Relaxed structures from a DFT study of an O vacancy holding one H in amorphous Ga-Zn oxide (Ga:Zn = 1:1)

They can include metastable forms and reference structures, such as a clean host or a free molecule. Learned potentials proposed many of the starting structures, and made any amorphous part.

A periodic cell (Ga36HO89Zn36, charge +1), relaxed in r2SCAN:
162
Lattice="12.613 0 0 0 12.613 0 0 0 12.613" pbc="T T T"
O 4.45 9.038 0.007
O 10.428 0.56 0.14
O 4.134 6.202 0.181
Zn 6.079 6.75 0.508
O 8.527 10.885 0.539
O 12.552 7.375 0.553
O 5.905 1.21 0.845
Zn 3.801 1.54 1.007
Zn 6.635 3.078 0.954
O 8.501 3.311 0.969
O 6.885 8.522 0.964
O 0.916 3.054 1.136
Zn 9.041 5.096 1.121
Ga 3.771 10.316 1.196
O 11.091 5.022 1.331
Zn 8.864 8.571 1.264
Zn 0.109 1.268 1.371
Zn 9.482 1.776 1.393
Ga 12.052 10.927 1.729
O 3.908 12.177 1.655
O 0.773 12.198 1.887
Ga 3.64 6.399 1.95
Ga 5.642 12.54 2.234
Ga 0.426 7.724 2.278
Ga 8.763 11.353 2.339
O 11.231 1.978 2.403
H 5.928 3.425 2.357
O 8.648 6.592 2.351
Ga 2.011 3.484 2.542
O 5.505 6.394 2.454
O 2.296 7.545 2.522
Ga 11.543 3.763 2.6
O 3.329 4.725 2.64
O 6.842 11.304 2.693
O 10.646 11.555 2.693
O 8.71 0.618 2.801
O 2.978 1.881 2.788
Zn 6.434 9.414 2.79
O 12.517 9.445 2.785
O 4.438 9.649 2.821
Zn 2.329 12.44 2.908
O 8.797 9.517 2.951
Zn 5.206 4.428 3.418
Ga 7.117 6.711 3.448
Zn 10.33 6.288 3.48
O 0.531 3.917 3.594
O 12.264 6.617 3.559
Zn 10.684 0.58 3.73
O 5.424 0.887 3.806
O 10.231 4.305 3.87
Zn 7.363 0.909 4.121
O 2.698 11.259 4.322
O 6.89 8.286 4.378
Ga 3.964 1.767 4.522
O 6.858 5.226 4.521
Zn 2.296 7.722 4.478
Ga 12.223 10.056 4.573
Ga 4.101 10.175 4.601
Zn 8.446 4.071 4.701
Ga 0.515 5.412 4.713
Ga 8.928 8.934 4.707
O 4.555 3.475 5.041
O 9.461 7.159 4.967
O 12.47 11.854 4.994
O 2.161 5.949 5.198
O 10.533 9.861 5.215
O 7.778 2.403 5.314
O 0.771 8.823 5.333
O 2.511 1.316 5.46
O 10.471 1.567 5.455
Zn 10.823 3.462 5.665
O 3.473 8.723 5.691
O 5.492 10.601 5.702
Zn 1.67 12.228 5.664
O 7.743 12.399 5.729
Zn 3.297 4.681 6.079
O 12.202 4.721 6.136
Zn 6.094 2.746 6.254
Zn 6.512 8.948 6.337
Ga 8.883 1.068 6.438
Zn 6.381 5.707 6.383
O 8.324 9.585 6.383
Zn 11.703 0.281 6.48
O 9.302 4.549 6.54
Ga 6.133 12.098 6.548
Ga 9.29 6.41 6.633
O 5.203 1.116 6.739
Ga 1.884 9.303 6.672
Ga 9.844 10.487 6.837
O 4.532 5.813 7.242
O 7.624 6.933 7.165
O 1.917 11.016 7.191
Zn 2.228 1.779 7.329
O 10.02 12.245 7.318
O 0.399 1.15 7.473
O 2.486 3.671 7.481
O 6.546 4.112 7.517
Zn 4.003 7.666 7.512
O 10.806 6.745 7.709
Ga 11.939 5.273 7.853
O 8.488 1.763 8.079
Zn 8.393 3.686 8.117
O 2.185 8.197 8.096
O 5.615 8.583 8.056
O 10.92 9.821 8.181
O 5.976 11.945 8.428
Ga 4.885 0.922 8.642
O 3.069 0.576 8.688
O 11.227 3.83 8.741
Ga 5.127 4.689 8.694
O 0.832 5.757 8.825
Zn 12.32 2.138 8.902
Ga 10.705 8.161 8.904
Ga 2.247 11.558 8.906
Zn 7.048 7.467 8.995
O 4.849 2.836 9.128
Ga 2.002 4.287 9.098
Zn 5.54 10.2 9.146
Zn 9.129 0.497 9.349
Ga 1.128 7.501 9.432
Zn 11.508 11.316 9.419
O 9.014 7.833 9.63
O 11.081 0.797 9.77
O 6.215 5.787 9.772
O 3.642 10.557 9.815
O 0.756 11.329 9.933
O 1.186 2.937 10.01
O 8.701 4.195 10.021
O 3.492 4.871 10.079
O 12.155 8.186 10.06
Ga 10.51 4.159 10.428
O 9.722 11.134 10.352
O 6.793 9.309 10.528
O 4.966 0.845 10.747
Zn 8.754 9.5 10.699
O 2.305 7.532 10.839
Ga 4.531 2.77 10.93
Ga 7.186 4.727 10.937
O 8.089 0.541 11.137
O 10.908 5.795 11.197
Zn 3.088 9.216 11.199
Zn 9.268 6.826 11.346
Zn 3.971 11.826 11.307
Ga 11.447 1.361 11.464
Ga 2.866 5.907 11.519
O 11.417 3.162 11.644
O 6.043 3.51 11.729
Ga 6.447 0.393 11.818
Ga 1.303 2.973 11.879
Zn 0.885 11.672 11.866
O 0.584 1.055 12.016
O 1.269 5.005 11.985
Zn 11.729 8.739 11.969
Ga 9.32 11.956 11.958
O 3.194 2.602 12.167
O 9.767 8.48 12.212
Ga 6.208 9.609 12.241
O 7.732 5.921 12.269
O 5.699 11.377 12.272
O 2.591 10.829 12.382
Ga 12.19 5.637 12.552
O 12.05 10.538 12.566

A periodic cell (Ga36HO89Zn36, charge +1), relaxed in HSE06:
162
Lattice="12.613 0 0 0 12.613 0 0 0 12.613" pbc="T T T"
O 4.444 9.05 0.005
O 10.42 0.571 0.133
O 4.124 6.214 0.179
Zn 6.083 6.744 0.511
O 8.534 10.893 0.542
O 12.553 7.366 0.561
O 5.916 1.2 0.843
Zn 3.826 1.571 1.033
Zn 6.628 3.079 0.957
O 6.875 8.524 0.957
O 0.943 3.047 1.127
O 8.479 3.32 1.068
Zn 9.049 5.099 1.121
Ga 3.782 10.333 1.191
O 11.097 5.016 1.328
Zn 8.85 8.576 1.261
Zn 0.109 1.276 1.366
Zn 9.48 1.774 1.395
Ga 12.064 10.927 1.747
O 3.913 12.187 1.656
Ga 3.636 6.401 1.944
O 0.766 12.211 1.902
Ga 5.643 12.54 2.235
H 5.754 3.399 2.283
Ga 0.433 7.726 2.28
Ga 8.77 11.351 2.338
O 11.232 1.989 2.395
O 5.504 6.391 2.45
O 8.645 6.594 2.354
Ga 2.009 3.492 2.541
O 2.297 7.543 2.528
Ga 11.534 3.768 2.606
O 3.31 4.741 2.642
O 6.847 11.312 2.69
O 10.65 11.557 2.693
O 8.711 0.609 2.806
O 2.978 1.896 2.797
Zn 6.438 9.423 2.789
O 12.527 9.443 2.797
O 4.442 9.664 2.814
Zn 2.333 12.441 2.903
O 8.801 9.522 2.952
Zn 5.196 4.436 3.421
Ga 7.115 6.708 3.444
Zn 10.331 6.289 3.487
O 0.525 3.92 3.584
O 12.268 6.616 3.555
Zn 10.662 0.596 3.712
O 5.426 0.899 3.797
O 10.232 4.308 3.874
Zn 7.364 0.896 4.132
O 2.706 11.257 4.312
O 6.892 8.281 4.365
Ga 3.965 1.772 4.518
O 6.854 5.222 4.51
Zn 2.295 7.708 4.489
Ga 12.235 10.041 4.587
Ga 4.1 10.172 4.594
Zn 8.44 4.064 4.697
Ga 0.511 5.409 4.707
Ga 8.937 8.931 4.7
O 4.552 3.474 5.041
O 9.465 7.161 4.968
O 12.492 11.826 5.016
O 2.155 5.934 5.193
O 10.544 9.844 5.215
O 7.781 2.396 5.314
O 0.779 8.814 5.349
O 10.466 1.566 5.449
O 2.531 1.295 5.463
Zn 10.82 3.466 5.667
O 3.478 8.724 5.685
O 5.485 10.613 5.693
Zn 1.691 12.205 5.669
O 7.733 12.403 5.746
Zn 3.292 4.678 6.092
O 12.199 4.728 6.132
Zn 6.096 2.74 6.25
Zn 6.517 8.971 6.322
Ga 8.891 1.057 6.441
Zn 6.388 5.689 6.387
O 8.332 9.589 6.365
Zn 11.709 0.287 6.459
O 9.298 4.548 6.534
Ga 9.295 6.406 6.626
Ga 6.122 12.101 6.552
O 5.205 1.117 6.748
Ga 1.899 9.294 6.677
Ga 9.852 10.482 6.826
O 4.537 5.807 7.245
O 7.632 6.92 7.154
O 1.936 11 7.202
Zn 2.216 1.782 7.322
O 10.029 12.236 7.296
O 0.387 1.171 7.464
O 2.478 3.672 7.492
O 6.536 4.101 7.525
Zn 4.012 7.659 7.518
O 10.803 6.743 7.706
Ga 11.943 5.28 7.846
O 5.626 8.584 8.042
O 8.504 1.759 8.074
Zn 8.386 3.68 8.113
O 2.19 8.186 8.096
O 10.907 9.818 8.181
O 5.958 11.943 8.424
Ga 4.873 0.92 8.638
O 3.064 0.572 8.691
O 11.235 3.845 8.739
Ga 5.118 4.688 8.7
O 0.83 5.76 8.82
Zn 12.317 2.141 8.907
Ga 10.705 8.159 8.898
Ga 2.248 11.555 8.91
Zn 7.054 7.457 8.973
O 4.836 2.837 9.138
Ga 1.999 4.293 9.104
Zn 5.537 10.194 9.144
Zn 9.129 0.516 9.367
Ga 1.127 7.498 9.43
Zn 11.505 11.317 9.414
O 9.017 7.836 9.625
O 11.078 0.802 9.778
O 6.217 5.782 9.766
O 3.638 10.556 9.82
O 0.756 11.336 9.931
O 1.18 2.951 10.021
O 8.704 4.2 10.017
O 12.154 8.185 10.049
O 3.482 4.905 10.061
Ga 10.511 4.17 10.418
O 9.729 11.132 10.365
O 6.793 9.326 10.533
O 4.984 0.836 10.744
Zn 8.753 9.501 10.697
O 2.29 7.538 10.844
Ga 4.562 2.743 10.937
Ga 7.191 4.731 10.928
O 8.088 0.529 11.145
O 10.911 5.793 11.205
Zn 3.074 9.222 11.211
Zn 9.276 6.832 11.337
Zn 3.98 11.819 11.306
Ga 11.444 1.373 11.465
Ga 2.862 5.916 11.514
O 11.381 3.165 11.641
O 6.062 3.506 11.719
Ga 6.45 0.377 11.825
Ga 1.332 2.966 11.88
Zn 0.878 11.669 11.867
O 0.576 1.061 12.013
O 1.274 5.005 11.99
Zn 11.728 8.733 11.977
Ga 9.328 11.955 11.961
O 3.216 2.592 12.159
O 9.764 8.48 12.213
Ga 6.197 9.605 12.237
O 7.739 5.913 12.263
O 5.696 11.373 12.286
O 2.595 10.843 12.389
Ga 12.195 5.631 12.553
O 12.067 10.526 12.59

A periodic cell (Ga36O90Zn36), relaxed in r2SCAN:
162
Lattice="12.613 0 0 0 12.613 0 0 0 12.613" pbc="T T T"
O 4.397 8.878 0.073
O 10.559 0.478 0.157
O 4.103 5.999 0.236
O 12.561 7.365 0.565
O 8.68 10.881 0.64
O 6.475 0.956 0.78
Zn 6.995 2.793 0.816
O 8.826 3.191 0.839
Zn 4.353 3.996 0.785
Zn 6.376 6.528 0.822
O 6.939 8.477 0.996
O 0.948 3.068 1.124
Zn 9.064 5.001 1.193
Zn 8.894 8.829 1.202
Ga 3.802 10.178 1.295
Zn 0.246 1.253 1.38
O 11.14 5.017 1.374
Zn 9.636 1.635 1.476
O 4.065 12.003 1.556
Ga 12.103 10.919 1.742
O 5.966 4.051 1.78
O 0.847 12.155 1.861
Ga 3.662 6.473 2.019
Ga 5.683 12.599 2.135
Ga 0.403 7.709 2.295
O 8.563 6.432 2.433
Ga 8.803 11.386 2.445
O 11.372 1.912 2.475
O 3.328 4.672 2.5
O 2.277 7.56 2.546
Ga 2.001 3.396 2.59
Ga 11.562 3.722 2.612
O 5.443 6.606 2.581
Zn 2.526 12.494 2.698
Zn 6.486 9.445 2.834
O 12.527 9.429 2.807
O 6.871 11.351 2.762
O 10.722 11.508 2.761
O 8.842 0.61 2.948
O 4.482 9.51 2.905
O 2.866 1.836 2.961
O 8.796 9.519 3.001
Zn 5.324 4.303 3.514
Zn 10.304 6.252 3.493
O 0.536 3.922 3.613
O 12.241 6.625 3.592
Ga 7.098 6.702 3.563
O 5.462 1.013 3.686
Zn 10.856 0.517 3.829
O 10.241 4.259 3.881
Zn 7.349 0.845 4.132
O 2.745 11.289 4.208
Ga 3.948 1.738 4.501
Zn 2.281 7.756 4.506
O 6.938 8.299 4.457
O 6.854 5.202 4.61
Ga 12.198 10.071 4.573
Ga 4.107 10.185 4.617
Zn 8.46 4.049 4.723
Ga 0.521 5.419 4.714
Ga 8.922 8.922 4.758
O 9.476 7.15 4.995
O 12.46 11.873 5.034
O 4.565 3.444 5.066
O 2.194 5.938 5.143
O 10.515 9.885 5.233
O 7.781 2.378 5.318
O 0.758 8.857 5.358
O 10.525 1.556 5.524
Zn 1.711 12.202 5.58
O 2.703 1.19 5.655
Zn 10.851 3.45 5.683
O 3.452 8.746 5.722
O 5.506 10.59 5.725
O 7.793 12.364 5.748
Zn 3.303 4.67 6.082
O 12.215 4.725 6.14
Zn 6.107 2.718 6.295
Ga 8.9 1.081 6.425
Zn 6.513 8.932 6.382
Zn 6.376 5.685 6.466
O 8.338 9.563 6.462
Zn 11.736 0.269 6.587
O 9.313 4.541 6.552
Ga 6.205 12.038 6.603
Ga 9.292 6.402 6.661
Ga 1.872 9.323 6.706
O 5.324 1.065 6.82
Ga 9.856 10.485 6.876
O 4.529 5.79 7.249
O 7.631 6.913 7.217
O 1.946 11.038 7.207
Zn 2.285 1.749 7.431
O 10.022 12.238 7.384
O 0.445 1.147 7.53
O 2.45 3.665 7.457
Zn 3.98 7.634 7.518
O 6.524 4.078 7.578
O 10.823 6.732 7.707
Ga 11.937 5.255 7.86
O 8.532 1.781 8.068
Zn 8.396 3.692 8.127
O 2.175 8.195 8.114
O 5.586 8.549 8.064
O 10.997 9.782 8.144
O 6.022 11.854 8.475
Ga 4.931 0.842 8.672
O 3.117 0.542 8.782
O 11.258 3.8 8.751
Ga 5.085 4.67 8.753
O 0.818 5.761 8.822
Ga 10.723 8.146 8.908
Ga 2.307 11.519 8.946
Zn 12.373 2.132 8.955
Zn 7.03 7.443 9.05
Ga 2.013 4.308 9.076
O 4.792 2.786 9.151
Zn 5.516 10.134 9.2
Zn 9.245 0.52 9.299
Ga 1.127 7.489 9.448
Zn 11.608 11.196 9.468
O 9.061 7.754 9.636
O 11.161 0.717 9.805
O 6.227 5.752 9.8
O 3.475 5.066 9.933
O 3.672 10.54 9.899
O 1.266 2.936 10.016
O 8.746 4.185 10.016
O 0.835 11.257 9.991
O 12.162 8.184 10.072
Ga 10.545 4.121 10.447
O 6.801 9.08 10.509
O 9.936 10.864 10.46
Zn 8.743 9.399 10.694
O 5.073 0.724 10.794
Ga 7.222 4.692 10.929
O 2.266 7.541 10.885
O 8.261 0.289 11.007
Ga 4.651 2.559 10.952
O 10.953 5.756 11.207
Zn 3.044 9.214 11.245
Zn 9.315 6.768 11.374
Ga 11.55 1.323 11.486
Ga 2.861 5.913 11.489
Zn 4.005 11.78 11.511
O 11.491 3.121 11.622
O 6.146 3.398 11.656
Ga 6.634 0.143 11.751
Ga 1.4 2.998 11.886
Zn 0.947 11.651 11.929
O 0.707 1.051 12.006
O 1.273 5.014 11.958
Zn 11.741 8.733 11.97
Ga 9.522 11.817 11.964
O 3.329 2.954 12.142
O 5.806 11.156 12.103
O 9.796 8.421 12.227
Ga 6.132 9.355 12.21
O 7.815 5.826 12.293
O 2.592 10.722 12.472
Ga 12.214 5.619 12.575
O 12.07 10.521 12.583

A periodic cell (Ga36HO89Zn36, net moment 1 μB), relaxed in r2SCAN:
162
Lattice="12.613 0 0 0 12.613 0 0 0 12.613" pbc="T T T"
O 4.537 8.708 0.021
O 11.995 10.577 0.035
O 10.419 0.612 0.079
O 4.362 5.884 0.06
O 2.556 10.445 0.236
Zn 6.099 6.929 0.393
O 12.582 7.465 0.552
O 8.604 10.94 0.583
O 6.418 1.174 0.761
O 8.672 3.438 0.774
Zn 6.811 3.046 0.951
O 6.981 8.626 1.043
Zn 3.219 1.894 1.07
O 1.114 2.907 1.071
Zn 9.071 5.232 1.116
O 3.788 0.062 1.268
Zn 9.465 1.823 1.311
O 11.155 5.081 1.325
Zn 8.938 8.728 1.314
Zn 0.14 1.264 1.399
Ga 3.456 9.22 1.478
Ga 11.942 10.979 1.814
Ga 4.153 5.529 1.869
O 0.734 12.178 1.942
Ga 5.569 0.021 1.953
O 2.366 5.53 2.146
O 11.228 2.047 2.33
O 5.682 6.55 2.322
Ga 0.432 7.869 2.272
O 8.747 6.688 2.383
Ga 8.707 11.517 2.357
H 6.56 3.349 2.545
Ga 1.827 3.852 2.491
O 2.239 8.258 2.496
Zn 2.492 11.804 2.457
Ga 11.413 3.824 2.629
O 6.793 11.496 2.716
O 10.58 11.723 2.738
O 8.674 0.793 2.817
O 3.139 2.614 2.843
O 12.276 9.477 2.857
Zn 6.564 9.558 2.858
O 4.592 9.682 2.866
O 8.752 9.668 3.018
Ga 7.173 6.783 3.427
Zn 5.547 4.182 3.513
Zn 10.379 6.4 3.52
O 5.289 0.943 3.601
O 0.382 3.955 3.631
O 12.312 6.719 3.553
Zn 10.538 0.774 3.705
O 10.175 4.393 3.9
Zn 7.182 0.86 4.077
O 2.778 11.203 4.2
Ga 3.902 1.873 4.393
Zn 2.368 7.758 4.396
O 6.955 8.325 4.434
O 6.918 5.306 4.539
Ga 4.176 10.145 4.641
Ga 0.518 5.495 4.701
Ga 12.22 10.03 4.669
Zn 8.437 4.071 4.751
Ga 8.908 9.011 4.764
O 9.524 7.254 5.018
O 4.645 3.488 5.09
O 2.216 5.97 5.09
O 12.569 11.776 5.136
O 7.713 2.402 5.276
O 10.507 9.94 5.256
O 2.595 1.278 5.442
O 0.805 8.816 5.391
O 10.466 1.644 5.459
Zn 1.792 12.182 5.577
Zn 10.849 3.535 5.695
O 3.505 8.704 5.717
O 7.704 12.429 5.713
O 5.523 10.586 5.776
Zn 3.352 4.735 6.048
O 12.199 4.83 6.139
Zn 11.713 0.302 6.448
Ga 8.837 1.133 6.378
Zn 6.091 2.718 6.361
Zn 6.383 5.716 6.398
Zn 6.543 8.937 6.441
O 8.333 9.635 6.48
O 9.302 4.599 6.565
Ga 9.289 6.464 6.648
Ga 6.152 12.082 6.638
Ga 1.933 9.318 6.715
O 5.25 1.096 6.861
Ga 9.86 10.544 6.89
O 4.561 5.843 7.247
O 7.61 6.982 7.167
O 2.108 11.03 7.247
Zn 2.268 1.76 7.297
O 9.988 12.317 7.318
O 0.395 1.25 7.387
O 2.519 3.678 7.4
O 6.556 4.142 7.555
Zn 4.035 7.678 7.572
O 10.79 6.788 7.747
Ga 11.931 5.329 7.875
O 8.517 1.836 8.034
Zn 8.409 3.747 8.165
O 2.236 8.25 8.183
O 5.621 8.614 8.179
O 11.014 9.857 8.159
O 5.979 11.906 8.507
O 3.073 0.604 8.722
Ga 4.895 0.898 8.748
O 11.235 3.864 8.744
Ga 5.121 4.712 8.748
O 0.847 5.798 8.796
Zn 12.335 2.17 8.852
Ga 10.723 8.223 8.922
Ga 2.038 4.319 9.01
Zn 7.068 7.453 9.025
Ga 2.363 11.556 9.016
Zn 9.233 0.536 9.235
O 4.886 2.847 9.201
Zn 5.535 10.222 9.318
Ga 1.17 7.501 9.496
Zn 11.647 11.24 9.497
O 9.028 7.861 9.643
O 11.166 0.734 9.738
O 6.276 5.784 9.795
O 1.224 2.952 9.903
O 3.485 5.046 9.913
O 8.769 4.193 10.074
O 12.177 8.209 10.081
O 0.883 11.23 10.054
O 3.695 10.693 10.161
Ga 10.586 4.147 10.473
O 9.953 10.928 10.459
O 6.796 9.377 10.665
O 5.015 0.796 10.821
Zn 8.739 9.476 10.783
O 8.164 0.299 10.922
O 2.317 7.507 10.935
Ga 4.668 2.68 11.01
Ga 7.247 4.749 10.988
O 10.965 5.787 11.223
Zn 9.336 6.835 11.345
Zn 3.131 9.183 11.266
Ga 11.564 1.275 11.435
Ga 2.934 5.846 11.533
O 11.622 3.1 11.574
Ga 6.569 0.313 11.744
Ga 1.239 3.044 11.765
O 6.143 3.506 11.771
O 1.257 5.021 11.906
Ga 9.432 11.895 11.921
O 0.672 0.943 12.021
O 3.187 2.818 12.038
Zn 11.72 8.803 11.972
Zn 0.96 11.534 12.016
Zn 3.902 11.788 11.952
O 7.775 6.015 12.253
O 9.795 8.468 12.263
Ga 6.189 9.65 12.377
O 5.749 11.403 12.506
Ga 12.264 5.734 12.577

A periodic cell (Ga36HO89Zn36, net moment 1 μB), relaxed in HSE06:
162
Lattice="12.613 0 0 0 12.613 0 0 0 12.613" pbc="T T T"
O 4.358 5.902 0.048
O 4.517 8.722 0.023
O 10.415 0.616 0.068
O 12.004 10.56 0.058
O 2.552 10.458 0.266
Zn 6.128 6.901 0.404
O 12.576 7.457 0.562
O 8.61 10.94 0.583
O 6.411 1.168 0.748
O 8.67 3.433 0.802
Zn 6.813 3.039 0.941
O 6.963 8.622 1.033
Zn 3.227 1.899 1.073
O 1.134 2.896 1.069
Zn 9.082 5.227 1.118
O 3.803 0.067 1.27
Zn 9.468 1.817 1.313
O 11.164 5.07 1.327
Zn 8.917 8.737 1.306
Zn 0.135 1.269 1.395
Ga 3.452 9.212 1.486
Ga 4.148 5.53 1.844
Ga 11.944 10.98 1.829
Ga 5.574 0.043 1.964
O 0.719 12.189 1.962
O 2.373 5.519 2.143
O 11.228 2.052 2.332
O 5.701 6.502 2.321
Ga 0.427 7.871 2.276
O 8.746 6.68 2.389
Ga 8.7 11.512 2.353
Zn 2.485 11.801 2.432
Ga 1.832 3.848 2.491
O 2.232 8.252 2.497
H 6.557 3.331 2.556
Ga 11.414 3.824 2.634
O 6.782 11.493 2.697
O 10.572 11.719 2.733
O 8.667 0.78 2.813
O 3.14 2.614 2.846
O 12.284 9.48 2.868
Zn 6.557 9.558 2.852
O 4.584 9.656 2.876
O 8.745 9.671 3.018
Ga 7.18 6.776 3.432
Zn 5.557 4.189 3.524
Zn 10.376 6.396 3.532
O 5.297 0.957 3.604
O 0.386 3.959 3.623
O 12.313 6.718 3.553
Zn 10.529 0.774 3.694
O 10.181 4.388 3.904
Zn 7.189 0.87 4.087
O 2.787 11.205 4.179
Ga 3.904 1.882 4.392
Zn 2.364 7.758 4.405
O 6.956 8.32 4.424
O 6.925 5.31 4.55
Ga 4.171 10.146 4.638
Ga 0.52 5.494 4.696
Ga 12.223 10.021 4.68
Zn 8.438 4.072 4.76
Ga 8.906 9.009 4.758
O 9.521 7.257 5.021
O 4.643 3.489 5.092
O 2.216 5.962 5.079
O 12.574 11.76 5.151
O 7.718 2.403 5.285
O 10.509 9.928 5.255
O 2.613 1.264 5.443
O 0.807 8.816 5.404
O 10.459 1.641 5.452
Zn 1.802 12.17 5.562
Zn 10.854 3.535 5.697
O 3.502 8.713 5.717
O 7.692 12.44 5.727
O 5.513 10.602 5.768
Zn 3.35 4.737 6.057
O 12.204 4.835 6.134
Zn 11.717 0.311 6.439
Ga 8.841 1.127 6.381
Zn 6.091 2.72 6.362
Zn 6.394 5.715 6.414
Zn 6.542 8.965 6.434
O 8.334 9.644 6.461
O 9.31 4.604 6.566
Ga 9.295 6.466 6.647
Ga 6.139 12.09 6.643
Ga 1.938 9.317 6.72
O 5.255 1.103 6.878
Ga 9.86 10.543 6.879
O 7.624 6.98 7.172
Zn 2.257 1.767 7.287
O 4.566 5.841 7.253
O 2.11 11.024 7.254
O 9.991 12.311 7.305
O 0.38 1.284 7.375
O 2.508 3.686 7.405
O 6.557 4.14 7.563
Zn 4.034 7.675 7.577
O 10.795 6.792 7.741
Ga 11.937 5.335 7.866
O 8.534 1.836 8.032
Zn 8.412 3.743 8.163
O 2.232 8.242 8.179
O 5.621 8.618 8.166
O 10.997 9.857 8.158
O 5.96 11.903 8.504
O 3.067 0.603 8.719
O 11.244 3.881 8.745
Ga 4.884 0.9 8.752
Ga 5.123 4.715 8.751
O 0.846 5.799 8.794
Zn 12.336 2.178 8.86
Ga 10.726 8.223 8.915
Ga 2.039 4.323 9.014
Zn 7.066 7.456 9.018
Ga 2.361 11.559 9.018
Zn 9.233 0.547 9.243
O 4.873 2.859 9.202
Zn 5.528 10.219 9.318
Ga 1.165 7.5 9.491
Zn 11.639 11.24 9.492
O 9.039 7.865 9.638
O 11.164 0.74 9.743
O 6.282 5.78 9.793
O 1.225 2.964 9.913
O 3.479 5.061 9.91
O 0.879 11.237 10.05
O 8.778 4.192 10.076
O 12.176 8.211 10.072
O 3.681 10.691 10.167
Ga 10.594 4.154 10.469
O 9.955 10.927 10.472
O 6.792 9.363 10.661
O 5.03 0.81 10.806
Zn 8.739 9.473 10.78
O 8.163 0.292 10.925
O 2.305 7.512 10.931
Ga 4.678 2.682 11.007
Ga 7.255 4.747 10.98
O 10.968 5.782 11.235
Zn 9.344 6.838 11.332
Zn 3.113 9.188 11.281
Ga 11.562 1.283 11.435
Ga 2.931 5.856 11.524
O 11.62 3.102 11.564
Ga 6.565 0.306 11.736
Ga 1.255 3.048 11.768
O 6.145 3.516 11.765
O 1.264 5.023 11.917
Ga 9.43 11.897 11.922
O 0.661 0.941 12.024
O 3.197 2.811 12.033
Zn 11.712 8.793 11.981
Zn 0.935 11.531 12.009
Zn 3.909 11.772 11.966
O 7.792 6.003 12.244
O 9.788 8.464 12.263
Ga 6.171 9.636 12.364
O 5.756 11.391 12.47
Ga 12.268 5.729 12.583
